Relaxed point defects in ScCo3Al2 (P-3m1)

Each is one defect in a periodic cell, named by the atoms that it adds and removes. Nearby atoms may have rearranged, and its site needn't be the most stable one. Unless it was free, the lattice is the bulk crystal's, which may come from another functional.

One Sc vacancy (Al28Co42Sc13, net moment 3 μB), relaxed in PBEsol:
83
Lattice="-2.0524 -10.6648 0 10.2622 3.5549 0 -2.0524 3.5549 10.0953" pbc="T T T"
Al -0.016 -7.119 0.048
Al 6.17 -3.563 0.043
Al -0.001 0.018 0.044
Co -0.005 -2.373 0.846
Co 4.103 -2.364 0.845
Co -0.077 -9.434 0.927
Co 2.056 -5.925 0.85
Co 6.232 -5.881 0.929
Co 8.208 -2.459 0.93
Co 6.156 1.187 0.85
Co 8.208 -4.739 1.553
Sc 2.051 -8.296 1.705
Sc -0.005 -4.74 1.706
Sc 4.105 -4.743 1.706
Sc 2.055 -1.18 1.7
Sc 6.159 -1.183 1.695
Sc 8.205 2.372 1.703
Co -0.078 -7.152 2.576
Co 4.094 -7.112 2.634
Co 2.053 -3.554 2.618
Co 6.232 -3.598 2.565
Co 4.111 -0.004 2.619
Co 8.212 0.006 2.62
Co -0.001 0.09 2.568
Al -2.053 -5.936 3.398
Al 2.026 -5.938 3.397
Al 6.165 -5.921 3.393
Al 4.127 -2.383 3.393
Al 0.003 -2.34 3.388
Al 2.037 1.194 3.392
Al 6.156 1.185 3.408
Co -2.059 -8.291 4.116
Co 6.167 -1.189 4.24
Co -0.002 -4.733 4.262
Co 4.099 -4.75 4.262
Co 2.065 -1.179 4.253
Co 4.093 2.368 4.267
Co 8.207 2.373 4.259
Al -0.016 -7.108 5.029
Al 2.058 -3.551 5.047
Al 6.163 -3.571 5.003
Al -2.043 -3.543 5.027
Al 0.001 0.01 5.013
Al 4.1 0.001 5.027
Al 6.149 3.547 5.054
Co -2.06 -5.913 5.823
Co 2.047 -5.924 5.826
Co 0.022 -2.354 5.808
Co 4.117 -2.37 5.83
Co 2.032 1.198 5.801
Co 6.152 1.174 5.842
Co 8.204 4.716 5.801
Al 6.157 -1.188 6.631
Al -0.009 2.381 6.628
Al 0.003 -4.733 6.691
Al 4.109 -4.746 6.691
Al 2.064 -1.183 6.682
Al 4.091 2.372 6.692
Al 8.204 2.362 6.685
Co 6.159 -3.589 7.415
Co -2.023 -3.539 7.43
Co -0.002 0.004 7.448
Co 4.074 0.019 7.43
Co 2.096 -3.535 7.486
Co 6.15 3.509 7.49
Co 2.008 3.583 7.477
Sc -2.18 -5.852 8.42
Sc 0.01 -2.368 8.382
Sc 4.236 -2.297 8.424
Sc 6.153 1.035 8.428
Sc 2.041 1.197 8.376
Sc 4.102 4.742 8.39
Sc 8.207 4.735 8.377
Co -0.027 -4.734 9.236
Co -2.066 -1.217 9.231
Co 2.087 -1.179 9.231
Co 4.112 2.347 9.232
Co -0.023 2.399 9.22
Co 6.173 5.945 9.235
Al 2.08 -3.537 10.089
Al -0.001 0.001 10.083
Al 6.158 3.523 10.087
Al 2.021 3.573 10.084

One Co vacancy (Al28Co41Sc14), relaxed in PBEsol:
83
Lattice="-2.0524 -10.6648 0 10.2622 3.5549 0 -2.0524 3.5549 10.0953" pbc="T T T"
Al 8.17 -7.087 0.027
Al 2.051 -3.6 0.028
Al 4.146 0.02 0.03
Co 8.21 -2.369 0.849
Co 0.001 -9.442 0.886
Co 2.05 -5.939 0.857
Co 6.146 -5.916 0.855
Co -0.034 -2.39 0.887
Co 4.14 -2.388 0.886
Co 6.171 1.189 0.86
Sc 2.052 -1.184 1.555
Sc -2.057 -8.282 1.704
Sc 2.057 -8.292 1.715
Sc -0.01 -4.751 1.714
Sc 4.109 -4.745 1.712
Sc 6.171 -1.187 1.716
Sc 8.203 2.37 1.715
Co 0.002 -7.104 2.629
Co 4.107 -7.111 2.631
Co 6.167 -3.559 2.628
Co 2.051 -3.545 2.608
Co 0.007 -0.003 2.603
Co 4.097 -0.005 2.617
Co 8.201 -0.004 2.644
Al -2.053 -5.925 3.42
Al 2.054 -5.919 3.406
Al 6.164 -5.926 3.412
Al 0.005 -2.369 3.395
Al 4.096 -2.364 3.395
Al 2.054 1.176 3.401
Al 6.154 1.179 3.414
Co -2.043 -8.3 4.246
Co 2.046 -1.182 4.22
Co 0 -4.738 4.27
Co 4.11 -4.734 4.264
Co 6.146 -1.187 4.278
Co 4.109 2.368 4.273
Co 8.21 2.367 4.274
Al 0.01 -7.104 5.032
Al 6.152 -3.553 5.031
Al 2.051 -3.549 5.036
Al 0.006 -0.011 5.023
Al -2.057 -3.563 5.061
Al 4.094 -0.001 5.053
Al 6.164 3.558 5.058
Co -2.056 -5.937 5.847
Co 2.075 -5.912 5.818
Co -0.003 -2.39 5.813
Co 4.082 -2.36 5.813
Co 2.049 1.194 5.837
Co 6.156 1.185 5.835
Co 8.223 4.741 5.841
Al 0.003 2.368 6.628
Al -0.008 -4.749 6.693
Al 4.119 -4.741 6.691
Al 2.047 -1.173 6.671
Al 6.147 -1.184 6.7
Al 4.11 2.375 6.7
Al 8.212 2.363 6.7
Co 6.127 -3.536 7.427
Co 0 -0.036 7.423
Co 2.086 3.571 7.428
Co -2.058 -3.602 7.492
Co 2.051 -3.554 7.459
Co 4.066 0.027 7.489
Co 6.201 3.574 7.491
Sc -2.053 -6.094 8.44
Sc -0.002 -2.381 8.378
Sc 4.093 -2.36 8.377
Sc 6.157 1.185 8.387
Sc -1.906 1.267 8.438
Sc 1.91 1.268 8.436
Sc 4.118 4.743 8.381
Co -0.013 -4.762 9.234
Co -2.046 -1.168 9.236
Co 2.04 -1.163 9.228
Co 6.169 -1.199 9.232
Co 4.088 2.367 9.236
Co 6.182 5.924 9.233
Al -2.051 -3.566 10.08
Al 2.052 -3.555 10.084
Al 4.095 0.006 10.079
Al 6.167 3.561 10.083

One Al vacancy (Al27Co42Sc14, net moment 2.6 μB), relaxed in PBEsol:
83
Lattice="-2.0524 -10.6648 0 10.2622 3.5549 0 -2.0524 3.5549 10.0953" pbc="T T T"
Al 8.162 -7.08 0.038
Al 2.051 -3.611 0.039
Al 4.154 0.026 0.042
Co 8.209 -2.37 0.849
Co 0.001 -9.446 0.88
Co 2.048 -5.941 0.859
Co 6.147 -5.914 0.858
Co -0.029 -2.387 0.879
Co 4.135 -2.386 0.878
Co 6.174 1.189 0.86
Sc 2.054 -1.184 1.557
Sc -2.056 -8.281 1.71
Sc 2.058 -8.292 1.715
Sc -0.012 -4.751 1.712
Sc 4.108 -4.746 1.711
Sc 6.173 -1.187 1.715
Sc 8.203 2.37 1.715
Co 0.002 -7.104 2.627
Co 4.107 -7.11 2.631
Co 6.166 -3.559 2.627
Co 2.051 -3.546 2.608
Co 0.008 -0.003 2.604
Co 4.097 -0.005 2.619
Co 8.203 -0.004 2.642
Al -2.053 -5.926 3.425
Al 2.052 -5.919 3.409
Al 6.165 -5.925 3.418
Al 0.006 -2.367 3.396
Al 4.098 -2.365 3.396
Al 2.053 1.178 3.405
Al 6.155 1.18 3.415
Co 2.05 -1.185 4.221
Co -2.043 -8.3 4.293
Co 0.001 -4.733 4.269
Co 4.106 -4.736 4.264
Co 6.144 -1.184 4.278
Co 4.113 2.369 4.274
Co 8.21 2.363 4.274
Al 0 -7.108 5.03
Al 6.162 -3.559 5.031
Al 2.052 -3.549 5.036
Al 0.006 0 5.022
Al -2.057 -3.568 5.063
Al 4.09 0.004 5.056
Al 6.17 3.561 5.06
Co 2.075 -5.914 5.823
Co -0.003 -2.39 5.817
Co 4.084 -2.36 5.817
Co 2.025 1.209 5.849
Co 6.156 1.185 5.836
Co -2.057 -5.963 5.859
Co 8.248 4.753 5.855
Co 0.002 2.369 6.649
Al -0.009 -4.751 6.693
Al 4.121 -4.741 6.691
Al 2.046 -1.17 6.672
Al 6.147 -1.184 6.701
Al 4.11 2.376 6.701
Al 8.213 2.363 6.701
Co 6.151 -3.548 7.403
Co -0.001 -0.008 7.396
Co 2.063 3.558 7.401
Co -2.058 -3.612 7.495
Co 2.052 -3.554 7.458
Co 4.056 0.032 7.492
Co 6.21 3.58 7.493
Sc -2.052 -6.138 8.421
Sc -0.003 -2.378 8.376
Sc 4.096 -2.361 8.377
Sc 6.157 1.185 8.387
Sc -1.868 1.29 8.42
Sc 1.87 1.291 8.418
Sc 4.116 4.742 8.38
Co -0.018 -4.767 9.228
Co -2.044 -1.159 9.231
Co 2.038 -1.155 9.222
Co 6.175 -1.205 9.23
Co 4.079 2.365 9.232
Co 6.19 5.921 9.228
Al -2.052 -3.57 10.074
Al 2.052 -3.554 10.08
Al 4.092 0.007 10.073
Al 6.171 3.562 10.075
